Relaxed structures: amorphous La50Hf34Zr16 oxide

A learned potential made each cell by melting and quenching, and DFT then relaxed it at 0 K.

A cell of the glass, with its volume free (Hf12La18O63Zr6), relaxed in r2SCAN+rVV10:
99
Lattice="11.3404 0 0 0 11.3404 0 0 0 11.3404" pbc="T T T"
La 3.402 7.013 0
O 5.406 9.356 0.047
Hf 11.206 5.928 0.218
La 8.881 2.595 1.029
La 7.445 7.162 0.962
O 0.222 7.762 1.043
O 8.426 9.484 1.015
Hf 6.577 10.492 1.135
O 3.878 3.365 1.207
Zr 1.263 9.446 1.219
O 7.768 4.862 1.304
O 10.514 4.28 1.398
O 1.558 5.482 1.4
O 9.986 0.612 1.487
Zr 3.351 1.456 1.488
O 1.354 2.24 1.546
O 4.987 5.858 1.63
O 5.124 0.405 1.961
O 2.867 8.388 2.016
O 2.334 11.075 2.202
O 6.162 3.213 2.393
Zr 0.743 3.989 2.569
O 6.25 9.009 2.745
O 7.538 0.146 2.775
Zr 4.418 4.368 2.882
La 0.296 0.637 3.132
O 0.189 9.427 3.177
Zr 7.619 4.63 3.319
O 8.353 2.605 3.421
O 8.01 6.699 3.409
La 1.726 6.935 3.43
Hf 6.312 1.513 3.496
La 8.766 9.683 3.537
La 3.963 9.873 3.464
O 4.112 2.151 3.743
O 2.577 4.582 3.713
O 0.056 5.401 3.994
O 0.114 2.696 4.175
O 5.86 5.064 4.311
O 3.726 7.486 4.669
La 6.159 7.483 4.726
O 10.156 11.237 4.824
O 5.309 0.003 4.863
O 2.114 10.305 5.085
O 8.481 4.475 5.228
Hf 0.254 9.418 5.246
O 6.374 2.223 5.435
O 9.817 8.463 5.414
O 7.356 9.535 5.527
La 9.353 2.3 5.553
Hf 4.264 1.667 5.724
La 10.008 6.163 5.724
O 1.203 7.682 5.679
La 1.629 3.746 5.774
O 2.24 1.494 6.006
O 4.042 3.514 6.452
O 4.989 8.701 6.546
La 6.481 4.263 6.639
Hf 3.19 7.576 6.655
Hf 6.02 10.467 6.695
O 11.043 4.281 6.9
Hf 2.079 11.073 7.039
O 0.114 10.229 7.105
O 4.798 6.112 7.237
O 4.25 0.166 7.283
O 7.585 6.607 7.304
O 2.261 5.83 7.365
La 8.919 9.414 7.45
O 7.586 0.271 7.6
O 8.437 3.013 7.727
O 2.542 9.185 7.718
O 10.559 6.724 8.076
Hf 3.737 4.533 8.324
O 6.604 9.347 8.409
Hf 0.594 5.258 8.522
Zr 5.955 7.432 8.474
O 1.933 3.538 8.601
O 5.522 3.646 8.722
O 1.715 0.163 8.929
Hf 8.094 1.617 9.107
O 4.171 7.836 9.219
La 8.696 5.305 9.251
La 0.575 8.863 9.273
O 9.665 9.536 9.574
La 4.018 10.268 9.718
O 9.861 1.194 9.898
O 10.878 4.411 10.02
O 6.646 6.348 10.101
O 1.16 6.559 10.052
La 1.057 1.837 10.205
O 3.799 5.077 10.196
O 7.763 3.157 10.373
O 2.348 9.135 10.822
O 3.299 1.009 10.947
O 7.543 0.365 10.991
O 9.375 6.57 11.044
La 5.69 4.116 11.134
O 0.207 10.571 11.222
Hf 9.528 10.782 11.151

A cell of the glass, with its volume free (Hf12La18O63Zr6), relaxed in r2SCAN+rVV10:
99
Lattice="11.3431 0 0 0 11.3431 0 0 0 11.3431" pbc="T T T"
O 7.646 7.032 0.08
Zr 4.015 0.647 0.19
O 5.886 4.398 0.304
O 2.227 4.545 0.319
La 6.038 8.915 0.255
O 3.383 7.975 0.529
Hf 0.62 7.994 0.605
O 10.098 8.517 0.709
O 5.871 11.137 0.85
O 2.258 1.323 1.089
O 11.275 6.146 1.27
O 8.201 4.497 1.385
O 4.888 2.16 1.5
O 10.809 0.432 1.65
O 7.647 1.775 1.745
La 9.954 2.721 1.823
O 3.549 10.592 1.832
Hf 6.408 3.503 2.043
La 9.06 6.664 2.142
La 2.825 3.371 2.167
La 9.144 10.245 2.189
O 1.183 8.973 2.259
O 7.393 8.628 2.385
Hf 3.357 8.713 2.622
O 0.654 3.031 2.767
O 4.752 7.215 2.823
La 1.552 0.227 2.99
La 5.641 0.377 3.151
O 5.061 4.612 3.22
O 2.285 6.912 3.319
O 10.071 8.7 3.673
O 4.996 9.551 3.796
O 9.43 3.364 4.012
O 7.67 6.183 4.024
Hf 0.555 7.91 4.011
Zr 6.317 7.996 3.977
O 3.837 1.507 4.058
O 6.813 2.94 4.057
O 10.842 6.199 4.124
Hf 3.766 5.949 4.314
O 2.582 4.285 4.446
O 2.296 9.427 4.375
O 8.066 0.198 4.601
La 0.184 4.042 4.849
O 1.369 1.548 4.953
Hf 8.396 2.172 5.174
Hf 6.564 4.762 5.192
O 5.431 6.595 5.293
Zr 3.35 2.693 5.587
O 7.285 8.743 5.649
La 9.299 6.859 5.899
O 4.79 4.144 6.034
O 2.919 6.96 6.013
O 0.422 8.198 6.004
O 10.12 2.364 6.334
Hf 2.589 8.978 6.308
Hf 8.322 10.331 6.286
O 10.293 10.986 6.358
O 7.429 3.223 6.521
Zr 0.403 1.144 6.623
O 1.687 3.188 6.806
O 7.452 5.761 6.755
O 1.524 10.742 6.906
O 10.807 5.372 6.98
O 4.347 9.339 7.073
O 3.893 1.865 7.417
O 9.315 8.753 7.42
O 7.282 0.085 7.471
Zr 11.226 9.575 7.599
La 5.789 7.343 7.69
La 1.631 6.084 7.863
O 1.663 8.543 8.2
La 5.037 11.204 8.2
La 5.864 3.466 8.334
La 9.988 3.661 8.457
O 0.407 1.713 8.581
Hf 2.349 2.751 8.712
O 3.651 4.228 9.003
O 3.831 7.168 9.113
O 0.945 4.29 9.154
O 6.259 5.589 9.341
O 6.64 8.841 9.291
O 10.593 10.28 9.315
O 7.912 3.265 9.705
O 2.698 1.193 9.929
O 5.443 1.425 9.945
La 8.919 8.571 9.918
Zr 2.84 8.732 9.968
O 9.688 5.466 10.135
O 4.17 10.207 10.213
O 1.174 6.861 10.287
La 0.487 0.553 10.715
Hf 7.687 5.106 10.744
La 7.456 1.065 10.884
La 4.107 5.652 10.857
O 1.311 9.637 10.913
Hf 0.349 4.951 11.002
O 10.876 3.056 11.067
O 8.193 10.255 11.305

A cell of the glass, with its volume free (Hf13La18O63Zr5), relaxed in r2SCAN+rVV10:
99
Lattice="11.3295 0 0 0 11.3295 0 0 0 11.3295" pbc="T T T"
Zr 6.431 8.96 0.248
La 2.182 8.463 0.363
O 4.789 7.716 0.549
Hf 9.686 8.612 0.459
Zr 9.666 2.738 0.561
O 0.095 9.901 0.609
O 2.995 1.512 0.663
O 0.44 3.003 0.742
O 5.575 4.97 0.84
O 5.752 1.989 1.024
O 11.152 7.166 1.005
O 7.986 7.571 1.016
O 2.986 4.181 1.527
O 8.773 4.383 1.508
O 9.879 0.937 1.601
Hf 4.089 6.006 1.801
O 3.341 9.7 1.93
La 4.688 0.231 2.008
Hf 1.947 2.558 2.047
O 6.611 9.977 1.979
O 1.322 0.646 2.501
O 2.414 7.076 2.498
O 9.572 9.342 2.501
Hf 11.163 10.654 2.595
La 6.059 3.309 2.898
O 4.966 7.518 3.292
La 8.212 0.314 3.358
O 10.95 4.806 3.369
Hf 8.861 4.939 3.4
La 0.167 7.178 3.413
La 7.458 8.182 3.413
O 3.631 2.056 3.51
O 6.988 5.583 3.646
Hf 3.274 8.599 3.578
O 1.178 9.366 3.56
O 4.286 4.84 3.727
O 6.11 1.037 3.795
O 8.27 2.97 3.804
O 1.383 2.947 4.103
O 9.319 6.895 4.186
O 10.726 11.322 4.487
La 1.887 0.425 4.801
Zr 3.319 3.5 4.95
O 7.212 9.921 4.865
O 3.741 10.116 4.999
Hf 11.318 4.055 5.222
O 9.238 4.631 5.424
La 5.446 6.311 5.373
O 3.074 7.49 5.359
O 8.292 1.007 5.644
O 0.173 6.018 5.804
La 6.062 0.115 6.026
Hf 8.236 2.926 6.008
O 6.264 3.265 6.046
O 1.74 3.987 6.274
Zr 9.355 6.523 6.357
O 3.682 2.166 6.517
O 4.178 4.823 6.462
O 7.472 7.17 6.456
O 10.38 2.772 6.606
Hf 3.355 9.022 6.744
La 10.138 0.178 6.843
O 1.09 0.991 6.863
O 10.059 8.321 7.161
O 1.493 8.917 7.168
La 2.087 6.065 7.271
O 4.194 7.505 7.693
O 4.455 10.445 7.705
Hf 5.14 3.424 7.779
Zr 1.976 2.544 7.861
O 7.735 10.885 7.917
O 8.2 2.571 8.032
O 9.328 5.341 7.987
La 7.989 8.711 8.459
Hf 0.075 8.616 8.625
Hf 9.928 3.521 8.694
O 0.632 3.8 8.772
O 3.37 3.969 8.752
O 11.016 10.521 8.917
O 5.276 1.686 8.965
O 5.961 4.607 9.172
O 1.286 7.084 9.316
O 2.553 1.358 9.365
Hf 4.016 11.26 9.435
La 4.624 6.504 9.718
La 7.509 0.887 9.864
O 6.655 7.549 9.922
O 9.919 7.957 9.882
O 10.131 1.802 9.98
O 2.529 10.074 10.052
O 9.935 4.489 10.5
La 0.714 0.502 10.661
O 5.441 10.628 10.703
O 8.217 9.845 10.812
O 7.888 2.854 10.946
La 7.713 5.337 10.91
La 4.344 3.169 11.005
La 0.739 5.279 11.01
O 2.953 6.127 11.304

A cell of the glass, with its volume free (Hf12La18O63Zr6), relaxed in r2SCAN+rVV10:
99
Lattice="11.3487 0 0 0 11.3487 0 0 0 11.3487" pbc="T T T"
O 9.36 3.412 0.102
La 6.819 0.321 0.337
O 0.752 7.198 0.551
O 3.023 2.376 0.72
O 9.164 11.293 0.688
O 0.346 1.416 0.845
O 5.658 4.296 0.816
O 2.991 5.113 0.885
O 3.367 7.912 0.866
O 7.449 2.431 1.425
Hf 1.611 9.006 1.391
O 0.26 4.376 1.496
O 5.806 7.58 1.701
O 11.154 9.804 1.727
O 9.61 6.881 1.8
O 2.901 10.484 1.755
La 8.864 9.23 1.926
Hf 4.807 9.375 1.868
La 9.828 2.111 2.081
Hf 2.088 3.525 2.08
O 5.132 0.979 2.189
O 6.746 10.074 2.19
Hf 5.688 2.917 2.38
Zr 0.282 6.18 2.441
La 4.361 5.972 2.573
O 1.48 7.878 3.143
O 3.881 3.467 3.26
O 6.206 4.814 3.438
O 1.914 5.235 3.379
O 1.156 2.415 3.453
La 8.361 5.617 3.469
La 2.682 0.58 3.766
O 4.399 9.763 3.803
O 8.542 0.392 3.896
O 9.322 3.437 3.91
O 6.568 2.343 4.183
O 10.649 5.981 4.225
La 6.155 11.321 4.166
O 1.467 10.451 4.8
O 8.435 7.443 5.016
Hf 1.417 8.529 5.072
Hf 8.448 2.121 5.181
La 0.881 4.101 5.237
O 10.819 8.764 5.55
La 5.502 3.822 5.626
O 4.115 0.924 5.705
O 6.594 9.413 5.717
La 9.044 10.267 5.809
O 10.057 1.18 5.929
O 5.531 6.171 5.984
O 1.013 6.775 6.209
Hf 10.15 6.913 6.17
O 7.837 3.705 6.307
O 1.444 2.096 6.477
O 2.873 8.606 6.52
O 7.187 0.99 6.559
Zr 6.951 7.578 6.61
O 10.641 4.952 6.75
La 4.56 10.09 6.846
O 2.234 4.714 7.226
O 8.395 6.205 7.343
La 3.7 6.59 7.448
Zr 11.297 1.109 7.527
Zr 3.138 1.656 7.515
O 8.241 8.852 7.718
O 4.872 2.982 7.773
O 10.214 10.62 7.788
Hf 9.011 4.321 7.914
O 2.033 11.254 7.86
O 10.749 7.379 8.14
O 5.506 8.091 8.053
O 10.368 2.747 8.18
Hf 0.703 5.734 8.206
Zr 6.436 1.622 8.401
O 4.721 0.415 8.52
La 0.849 9.32 8.524
O 7.628 3.334 9.048
O 1.92 7.286 9.033
Hf 8.778 9.943 9.208
O 7.59 0.177 9.373
O 2.527 2.183 9.375
O 10.366 5.083 9.353
O 11.299 0.726 9.613
O 4.231 6.134 9.857
O 1.587 4.918 9.958
O 10.433 9.323 10.201
La 4.01 3.74 10.319
La 0.114 3.081 10.391
O 5.893 2.178 10.455
La 9.737 6.89 10.636
La 5.995 7.55 10.589
O 7.63 5.758 10.696
O 7.986 8.798 10.793
La 3.236 0.327 10.863
Hf 2.46 6.528 10.881
O 1.556 9.982 10.871
Hf 7.43 3.747 11.064
O 5.051 10.093 11.306
Zr 11.081 11.07 11.332

A cell of the glass, with its volume free (Hf12La18O63Zr6), relaxed in r2SCAN+rVV10:
99
Lattice="11.2775 0 0 0 11.2775 0 0 0 11.2775" pbc="T T T"
O 0.3 4.6 0.431
Hf 10.894 0.789 0.484
O 9.44 2.124 0.648
O 9.664 10.5 0.709
O 3.108 5.297 0.975
O 6.196 5.923 1.01
Hf 2.277 9.209 1.063
La 7.562 0.58 1.191
O 5.935 2.527 1.171
O 4.04 8.197 1.238
Hf 7.115 4.188 1.409
Hf 1.903 3.792 1.497
La 7.836 7.587 1.475
O 6.753 9.675 1.516
O 0.961 10.816 1.48
O 9.066 5.105 1.576
O 1.28 7.444 1.677
O 4.098 0.809 1.78
O 0.727 2.008 1.801
Hf 10.949 6.287 1.946
Hf 2.237 0.737 2.647
O 9.842 7.748 2.625
La 10.068 3.102 2.803
La 4.349 6.437 2.842
O 5.527 4.345 2.923
O 2.752 9.968 2.91
O 0.592 4.766 2.991
Zr 4.995 2.301 3.097
O 2.866 2.789 3.102
O 9.322 0.64 3.15
O 7.761 3.28 3.249
La 10.518 9.989 3.308
O 6.357 0.804 3.437
O 6.42 7.726 3.442
La 5.274 9.962 3.366
O 1.037 0.308 4.216
O 3.618 0.476 4.573
Zr 6.876 4.486 4.719
O 3.758 8.491 4.757
O 8.305 5.89 4.965
O 9.19 8.795 4.988
Hf 2.408 10.004 4.986
La 8.108 1.316 5.081
O 10.201 2.817 5.103
O 5.292 5.685 5.125
O 5.264 2.947 5.177
Zr 7.458 7.816 5.158
O 0.606 9.186 5.264
La 1.218 2.442 5.402
O 6.638 9.738 5.605
O 7.697 3.479 6.258
O 2.989 5.888 6.314
Hf 4.353 4.396 6.448
O 9.323 11.078 6.494
Hf 10.412 8.769 6.578
La 9.74 4.624 6.754
O 10.975 6.875 6.791
La 4.431 0.889 6.879
O 3.136 2.839 6.895
O 0.76 4.146 6.91
O 6.572 7.203 6.851
O 3.154 10.135 6.855
La 4.332 7.935 7.012
O 6.744 0.931 7.217
O 0.832 1.138 7.295
Zr 1.415 5.994 7.517
Zr 7.443 10.324 7.594
O 8.656 8.489 7.816
O 5.561 4.565 7.937
Hf 10.278 0.692 8.083
O 11.059 9.852 8.168
O 9.642 2.584 8.332
O 2.233 7.69 8.408
O 5.787 9.551 8.368
La 7.222 2.867 8.664
Hf 7.275 7.07 8.702
O 8.517 5.52 8.81
La 1.707 2.779 8.93
La 1.974 10.23 8.945
O 3.299 0.941 9.061
O 2.648 4.997 9.068
O 8.686 11.055 9.116
O 11.214 5.307 9.167
O 5.388 6.982 9.412
O 5.169 2.687 9.785
O 0.202 0.735 9.895
La 9.887 9.095 10.117
La 4.709 4.871 10.291
O 7.722 8.122 10.403
Zr 9.718 4.945 10.526
La 1.532 6.522 10.59
O 5.983 0.185 10.742
O 1.045 8.861 10.7
O 7.752 4.052 10.756
La 5.455 9.181 10.758
Hf 4.291 1.226 10.889
O 3.332 10.402 11.011
O 10.203 6.81 11.245
O 2.721 2.674 11.269

A cell of the glass, with its volume free (Hf12La18O63Zr6), relaxed in r2SCAN+rVV10:
99
Lattice="11.3071 0 0 0 11.3071 0 0 0 11.3071" pbc="T T T"
O 10.771 0.13 0.094
Hf 4.203 10.75 0.122
O 4.718 3.442 0.247
O 7.55 6.596 0.156
O 2.158 6.222 0.509
O 8.744 8.957 0.599
O 10.117 3.102 0.883
O 5.78 9.572 0.887
Hf 1.046 10.563 1.031
Hf 2.964 4.402 1.23
O 10.617 6.558 1.28
O 2.862 9.36 1.285
O 7.46 1.39 1.45
O 4.624 5.658 1.494
Hf 0.985 7.581 1.506
O 4.559 0.709 1.7
O 6.789 4.237 1.65
Hf 5.678 2.351 1.788
Hf 8.674 7.148 1.778
La 4.568 7.839 2.041
O 0.219 9.254 2.395
O 1.546 0.476 2.471
La 8.762 3.312 2.654
La 7.701 10.555 2.685
O 4.225 3.541 2.826
O 1.692 4.242 2.84
O 6.726 6.903 2.916
O 9.078 5.628 3.175
O 8.921 8.528 3.271
Zr 5.86 5.011 3.351
O 1.696 7.217 3.377
La 3.497 11.085 3.625
O 6.484 2.706 3.653
O 9.844 11.143 3.748
La 0.415 1.62 3.979
O 4.085 8.808 4.17
O 5.919 10.852 4.164
La 11.286 5.406 4.32
O 4.234 5.804 4.279
Zr 10.63 9.335 4.258
O 2.954 1.864 4.506
O 10.142 3.248 4.489
Hf 3.041 4.096 4.477
O 1.402 9.631 4.957
La 8.098 6.907 5.102
O 6.7 4.933 5.167
O 10.45 7.386 5.216
Zr 2.544 7.906 5.271
O 7.338 8.981 5.629
O 1.424 3.46 5.656
O 2.128 5.899 5.727
Hf 5.437 9.558 5.711
La 6.494 2.381 5.956
O 3.88 10.957 6.144
O 0.809 0.918 6.208
O 4.083 3.66 6.174
O 10.416 9.756 6.309
O 8.377 1.152 6.438
Zr 2.778 1.768 6.529
O 4.316 7.975 6.532
O 10.923 5.039 6.768
La 5.143 5.84 6.849
La 10.112 2.731 6.878
Zr 0.93 10.295 7.076
O 7.999 3.6 7.337
O 1.645 8.377 7.316
Hf 1.618 4.835 7.397
La 8.458 10.416 7.403
O 7.446 6.512 7.505
O 4.701 1.678 7.581
O 6.055 10.179 7.622
La 10.557 7.196 7.787
O 2.396 0.214 8.147
O 2.016 2.951 8.13
O 3.343 5.457 8.331
Hf 4.41 11.068 8.33
Hf 7.88 4.942 8.724
O 11.103 10.615 8.759
O 0.933 6.013 8.95
O 9.113 8.557 9.028
O 5.801 4.885 9.097
O 10.416 2.714 9.259
La 4.139 3.192 9.333
O 9.595 5.681 9.341
La 2.86 7.409 9.58
La 0.963 1.389 9.747
O 4.178 9.546 9.714
O 8.368 10.938 9.849
O 4.889 0.773 10.053
La 6.807 8.585 10.243
Hf 9.968 9.754 10.415
O 7.598 3.855 10.466
O 5.03 7.012 10.587
La 8.705 1.814 10.705
La 11.081 4.753 10.806
O 2.026 3.488 11.013
O 2.335 0.16 11.089
O 0.521 8.803 11.102
Zr 6.05 5.24 11.227
